Relaxed structures from a DFT study of interstitial Mo in Si (Fd-3m)

They can include metastable forms and reference structures, such as a clean host or a free molecule. Learned potentials proposed many of the starting structures, and made any amorphous part.

A periodic cell (MoSi216, charge +1, net moment 1 μB), relaxed in HSE06:
217
Lattice="16.3327 0 0 0 0 16.3327 0 -16.3327 0" pbc="T T T"
Si 6.125 -15.653 0.68
Si 0.69 -15.637 0.695
Si 3.407 -12.928 0.682
Si 8.825 -12.908 0.667
Si 14.299 -12.942 0.686
Si 0.68 -10.208 0.684
Si 6.117 -10.201 0.68
Si 11.57 -10.208 0.68
Si 3.4 -7.483 0.68
Si 8.845 -7.49 0.682
Si 14.291 -7.487 0.679
Si 0.682 -4.765 0.673
Si 6.125 -4.763 0.684
Si 11.554 -4.773 0.695
Si 14.355 -2.106 0.684
Si 3.404 -2.042 0.679
Si 8.859 -2.05 0.686
Si 11.483 -15.566 0.767
Si 4.766 -14.291 2.042
Si 15.662 -14.284 2.048
Si 2.044 -11.567 2.042
Si 7.474 -11.557 2.046
Si 12.933 -11.569 2.036
Si 4.759 -8.842 2.044
Si 10.207 -8.849 2.042
Si 15.652 -8.846 2.043
Si 2.04 -6.123 2.045
Si 7.484 -6.127 2.042
Si 12.928 -6.132 2.043
Si 4.762 -3.403 2.043
Si 10.201 -3.413 2.048
Si 2.049 -0.679 2.043
Si 7.486 -0.684 2.036
Si 12.904 -0.655 2.044
Si 10.137 -14.221 2.112
Si 15.677 -3.427 2.09
Si 3.407 -15.65 3.405
Si 8.825 -15.665 3.424
Si 14.299 -15.647 3.391
Si 0.688 -12.925 3.408
Si 6.122 -12.929 3.404
Si 11.582 -12.908 3.424
Si 3.402 -10.206 3.404
Si 8.846 -10.205 3.404
Si 14.293 -10.209 3.402
Si 0.68 -7.486 3.404
Si 6.123 -7.486 3.404
Si 11.567 -7.49 3.405
Si 3.403 -4.763 3.404
Si 8.842 -4.771 3.408
Si 14.277 -4.777 3.418
Si 0.694 -2.028 3.418
Si 6.126 -2.044 3.402
Si 11.564 -2.05 3.391
Si 2.044 -14.291 4.765
Si 7.474 -14.287 4.776
Si 12.933 -14.296 4.764
Si 4.762 -11.567 4.765
Si 10.204 -11.557 4.776
Si 15.654 -11.568 4.764
Si 2.042 -8.847 4.765
Si 7.484 -8.845 4.765
Si 12.93 -8.85 4.763
Si 4.763 -6.125 4.765
Si 10.208 -6.127 4.765
Si 15.654 -6.13 4.77
Si 2.047 -3.405 4.77
Si 7.485 -3.404 4.764
Si 12.927 -3.399 4.766
Si 4.767 -0.681 4.763
Si 10.213 -0.684 4.764
Si 15.649 -0.677 4.766
Si 6.117 -15.653 6.132
Si 11.57 -15.653 6.124
Si 0.68 -15.649 6.125
Si 3.402 -12.929 6.126
Si 8.846 -12.929 6.128
Si 14.293 -12.931 6.123
Si 0.681 -10.207 6.125
Si 6.124 -10.207 6.125
Si 11.57 -10.201 6.132
Si 3.403 -7.486 6.125
Si 8.846 -7.486 6.126
Si 14.29 -7.49 6.126
Si 0.681 -4.764 6.127
Si 6.124 -4.764 6.125
Si 11.566 -4.763 6.125
Si 3.407 -2.04 6.126
Si 8.848 -2.044 6.123
Si 14.29 -2.041 6.125
Si 4.759 -14.289 7.491
Si 10.207 -14.291 7.484
Si 15.652 -14.29 7.487
Si 2.042 -11.568 7.486
Si 7.484 -11.567 7.487
Si 12.93 -11.57 7.483
Si 4.763 -8.847 7.486
Si 10.206 -8.842 7.491
Si 15.653 -8.848 7.485
Si 2.043 -6.126 7.486
Si 7.485 -6.125 7.486
Si 12.929 -6.126 7.483
Si 4.764 -3.403 7.485
Si 10.207 -3.403 7.487
Si 15.652 -3.402 7.485
Si 2.043 -0.68 7.483
Si 7.486 -0.681 7.483
Si 12.93 -0.681 7.485
Si 3.4 -15.652 8.85
Si 8.845 -15.65 8.842
Si 14.291 -15.653 8.845
Si 0.68 -12.929 8.847
Si 6.123 -12.929 8.847
Si 11.567 -12.928 8.842
Si 3.403 -10.208 8.847
Si 8.846 -10.206 8.847
Si 14.29 -10.207 8.843
Si 0.682 -7.488 8.845
Si 6.125 -7.486 8.847
Si 11.569 -7.483 8.85
Si 3.405 -4.765 8.845
Si 8.846 -4.763 8.847
Si 14.292 -4.768 8.843
Si 0.685 -2.043 8.843
Si 6.124 -2.04 8.843
Si 11.57 -2.042 8.845
Si 2.04 -14.288 10.209
Si 7.484 -14.291 10.205
Si 12.928 -14.29 10.201
Si 4.763 -11.568 10.208
Si 10.208 -11.567 10.205
Si 15.654 -11.562 10.203
Si 2.043 -8.847 10.207
Si 7.485 -8.847 10.208
Si 12.929 -8.85 10.207
Si 4.764 -6.126 10.207
Si 10.205 -6.123 10.209
Si 15.653 -6.129 10.204
Si 2.046 -3.403 10.204
Si 7.479 -3.405 10.203
Si 12.932 -3.406 10.202
Si 4.766 -0.68 10.207
Si 10.207 -0.679 10.201
Si 15.655 -0.682 10.202
Si 0.682 -15.66 11.567
Si 6.125 -15.649 11.57
Si 11.554 -15.637 11.56
Si 3.403 -12.929 11.569
Si 8.842 -12.925 11.562
Si 14.278 -12.915 11.555
Si 0.681 -10.206 11.569
Si 6.124 -10.207 11.569
Si 11.566 -10.208 11.57
Si 3.405 -7.488 11.568
Si 8.846 -7.486 11.569
Si 14.292 -7.49 11.565
Si 0.691 -4.774 11.559
Si 6.123 -4.764 11.569
Si 11.576 -4.766 11.567
Si 14.311 -2.062 11.558
Si 3.407 -2.043 11.565
Si 8.832 -2.028 11.555
Si 4.762 -14.29 12.93
Si 10.201 -14.284 12.92
Si 15.677 -14.243 12.905
Si 2.047 -11.562 12.928
Si 7.485 -11.568 12.929
Si 12.927 -11.567 12.934
Si 4.764 -8.848 12.929
Si 10.207 -8.846 12.93
Si 15.652 -8.847 12.93
Si 2.046 -6.129 12.93
Si 7.479 -6.13 12.928
Si 12.932 -6.131 12.927
Si 4.764 -3.402 12.93
Si 10.16 -3.427 12.905
Si 15.666 -3.416 12.917
Si 2.047 -0.682 12.927
Si 7.484 -0.677 12.934
Si 12.934 -0.684 12.866
Si 14.355 -15.648 14.227
Si 11.565 -2.106 14.227
Si 3.404 -15.653 14.291
Si 8.859 -15.647 14.283
Si 0.694 -12.915 14.305
Si 6.126 -12.931 14.289
Si 11.564 -12.942 14.283
Si 3.407 -10.207 14.292
Si 8.848 -10.209 14.289
Si 14.29 -10.208 14.292
Si 0.685 -7.49 14.29
Si 6.124 -7.49 14.292
Si 11.57 -7.487 14.291
Si 3.407 -4.768 14.29
Si 8.832 -4.777 14.305
Si 14.311 -4.775 14.271
Si 0.692 -2.062 14.271
Si 6.125 -2.041 14.292
Si 7.486 -14.296 15.649
Si 10.213 -11.569 15.649
Si 12.934 -3.467 15.649
Si 15.716 -0.684 15.649
Si 2.049 -14.29 15.654
Si 12.904 -14.288 15.678
Si 4.767 -11.57 15.652
Si 15.649 -11.567 15.655
Si 2.043 -8.85 15.653
Si 7.486 -8.85 15.652
Si 12.93 -8.847 15.652
Si 4.766 -6.126 15.653
Si 10.207 -6.132 15.654
Si 15.655 -6.131 15.65
Si 2.047 -3.406 15.65
Si 7.484 -3.399 15.655
Si 4.764 -0.681 15.652
Si 10.205 -0.655 15.678
Mo 12.929 -0.68 15.653

A periodic cell (MoSi216), relaxed in HSE06:
217
Lattice="16.3327 0 0 0 0 16.3327 0 -16.3327 0" pbc="T T T"
Si 6.127 -15.654 0.679
Si 0.674 -15.645 0.687
Si 11.524 -15.608 0.725
Si 3.404 -12.93 0.681
Si 8.838 -12.922 0.67
Si 14.299 -12.937 0.687
Si 0.681 -10.207 0.681
Si 6.123 -10.207 0.679
Si 11.57 -10.211 0.679
Si 3.405 -7.488 0.679
Si 8.847 -7.488 0.681
Si 14.29 -7.484 0.679
Si 0.69 -4.773 0.67
Si 6.123 -4.764 0.681
Si 11.562 -4.758 0.687
Si 14.336 -2.087 0.725
Si 3.401 -2.041 0.679
Si 8.854 -2.049 0.687
Si 4.766 -14.292 2.041
Si 15.659 -14.285 2.047
Si 2.043 -11.568 2.041
Si 7.483 -11.566 2.041
Si 12.935 -11.569 2.039
Si 4.764 -8.847 2.042
Si 10.209 -8.85 2.041
Si 15.652 -8.845 2.041
Si 2.045 -6.129 2.041
Si 7.485 -6.127 2.041
Si 12.925 -6.125 2.039
Si 4.762 -3.403 2.041
Si 10.202 -3.409 2.047
Si 2.042 -0.676 2.039
Si 7.486 -0.686 2.039
Si 10.179 -14.263 2.07
Si 15.681 -3.432 2.07
Si 12.93 -0.681 2.068
Si 3.404 -15.652 3.402
Si 8.838 -15.662 3.411
Si 14.299 -15.645 3.396
Si 0.685 -12.927 3.406
Si 6.125 -12.931 3.402
Si 11.579 -12.922 3.411
Si 3.403 -10.208 3.402
Si 8.847 -10.208 3.402
Si 14.292 -10.207 3.402
Si 0.68 -7.486 3.402
Si 6.124 -7.487 3.402
Si 11.568 -7.488 3.402
Si 3.403 -4.764 3.402
Si 8.843 -4.768 3.406
Si 14.281 -4.773 3.411
Si 0.69 -2.032 3.411
Si 6.123 -2.043 3.402
Si 11.562 -2.049 3.396
Si 2.043 -14.292 4.765
Si 7.483 -14.291 4.767
Si 12.935 -14.294 4.763
Si 4.764 -11.569 4.763
Si 10.208 -11.566 4.767
Si 15.652 -11.568 4.765
Si 2.042 -8.847 4.763
Si 7.486 -8.847 4.763
Si 12.93 -8.847 4.764
Si 4.764 -6.125 4.763
Si 10.208 -6.127 4.765
Si 15.653 -6.129 4.767
Si 2.045 -3.403 4.767
Si 7.485 -3.403 4.765
Si 12.925 -3.401 4.764
Si 4.764 -0.681 4.764
Si 10.21 -0.686 4.763
Si 15.65 -0.676 4.764
Si 0.681 -15.652 6.126
Si 6.123 -15.653 6.126
Si 11.57 -15.654 6.122
Si 3.403 -12.93 6.125
Si 8.847 -12.931 6.124
Si 14.292 -12.93 6.126
Si 0.681 -10.208 6.125
Si 6.125 -10.208 6.124
Si 11.57 -10.207 6.126
Si 3.403 -7.486 6.124
Si 8.847 -7.487 6.125
Si 14.291 -7.488 6.126
Si 0.68 -4.764 6.124
Si 6.125 -4.764 6.125
Si 11.568 -4.764 6.126
Si 3.405 -2.041 6.126
Si 8.847 -2.043 6.126
Si 14.29 -2.041 6.122
Si 4.764 -14.291 7.485
Si 10.209 -14.292 7.483
Si 15.652 -14.292 7.488
Si 2.042 -11.569 7.485
Si 7.486 -11.569 7.485
Si 12.93 -11.569 7.485
Si 4.764 -8.847 7.485
Si 10.208 -8.847 7.485
Si 15.653 -8.847 7.485
Si 2.042 -6.125 7.485
Si 7.486 -6.125 7.485
Si 12.93 -6.126 7.485
Si 4.764 -3.404 7.485
Si 10.209 -3.403 7.488
Si 15.652 -3.403 7.483
Si 2.042 -0.681 7.485
Si 7.486 -0.681 7.485
Si 12.93 -0.681 7.485
Si 3.405 -15.653 8.845
Si 8.847 -15.652 8.845
Si 14.29 -15.654 8.849
Si 0.68 -12.931 8.846
Si 6.125 -12.93 8.846
Si 11.568 -12.93 8.845
Si 3.403 -10.208 8.847
Si 8.847 -10.208 8.846
Si 14.291 -10.207 8.845
Si 0.681 -7.487 8.846
Si 6.125 -7.486 8.847
Si 11.57 -7.488 8.845
Si 3.403 -4.764 8.846
Si 8.847 -4.764 8.846
Si 14.292 -4.764 8.845
Si 0.681 -2.043 8.845
Si 6.123 -2.041 8.845
Si 11.57 -2.041 8.849
Si 2.045 -14.291 10.204
Si 7.485 -14.292 10.206
Si 12.925 -14.294 10.207
Si 4.764 -11.569 10.207
Si 10.208 -11.568 10.206
Si 15.652 -11.566 10.204
Si 2.042 -8.847 10.207
Si 7.486 -8.847 10.207
Si 12.93 -8.847 10.207
Si 4.764 -6.125 10.207
Si 10.208 -6.129 10.204
Si 15.652 -6.127 10.206
Si 2.043 -3.403 10.206
Si 7.483 -3.403 10.204
Si 12.935 -3.401 10.207
Si 4.764 -0.681 10.207
Si 10.21 -0.676 10.207
Si 15.65 -0.686 10.207
Si 0.689 -15.662 11.56
Si 6.123 -15.652 11.568
Si 11.562 -15.645 11.575
Si 3.403 -12.931 11.569
Si 8.843 -12.927 11.565
Si 14.281 -12.922 11.56
Si 0.68 -10.208 11.569
Si 6.124 -10.208 11.568
Si 11.568 -10.207 11.568
Si 3.403 -7.487 11.568
Si 8.847 -7.486 11.569
Si 14.292 -7.488 11.568
Si 0.685 -4.768 11.565
Si 6.125 -4.764 11.569
Si 11.579 -4.773 11.56
Si 3.404 -2.043 11.568
Si 8.838 -2.032 11.56
Si 14.299 -2.049 11.575
Si 4.762 -14.292 12.93
Si 10.202 -14.285 12.923
Si 15.681 -14.263 12.901
Si 2.045 -11.566 12.929
Si 7.485 -11.568 12.93
Si 12.925 -11.569 12.932
Si 4.764 -8.847 12.929
Si 10.209 -8.845 12.93
Si 15.652 -8.85 12.93
Si 2.043 -6.127 12.93
Si 7.483 -6.129 12.929
Si 12.935 -6.125 12.932
Si 4.766 -3.403 12.93
Si 10.179 -3.432 12.901
Si 15.659 -3.409 12.923
Si 2.042 -0.686 12.932
Si 7.486 -0.676 12.932
Si 12.93 -0.681 12.903
Si 14.336 -15.608 14.246
Si 11.524 -2.087 14.246
Si 3.401 -15.654 14.292
Si 8.854 -15.645 14.283
Si 0.69 -12.922 14.301
Si 6.123 -12.93 14.29
Si 11.562 -12.937 14.283
Si 3.405 -10.207 14.291
Si 8.847 -10.207 14.29
Si 14.29 -10.211 14.292
Si 0.681 -7.488 14.29
Si 6.123 -7.488 14.291
Si 11.57 -7.484 14.292
Si 3.404 -4.764 14.29
Si 8.838 -4.773 14.301
Si 14.299 -4.758 14.283
Si 0.674 -2.049 14.283
Si 6.127 -2.041 14.292
Si 7.486 -14.294 15.646
Si 10.21 -11.569 15.646
Si 15.65 -6.125 15.647
Si 2.042 -3.401 15.647
Si 2.042 -14.294 15.657
Si 12.93 -14.265 15.652
Si 4.764 -11.569 15.652
Si 15.65 -11.569 15.657
Si 2.042 -8.847 15.652
Si 7.486 -8.847 15.652
Si 12.93 -8.847 15.652
Si 4.764 -6.126 15.652
Si 10.21 -6.125 15.657
Si 7.486 -3.401 15.657
Si 12.93 -3.43 15.652
Si 4.764 -0.681 15.652
Si 10.181 -0.681 15.652
Mo 12.93 -0.681 15.652
Si 15.679 -0.681 15.652
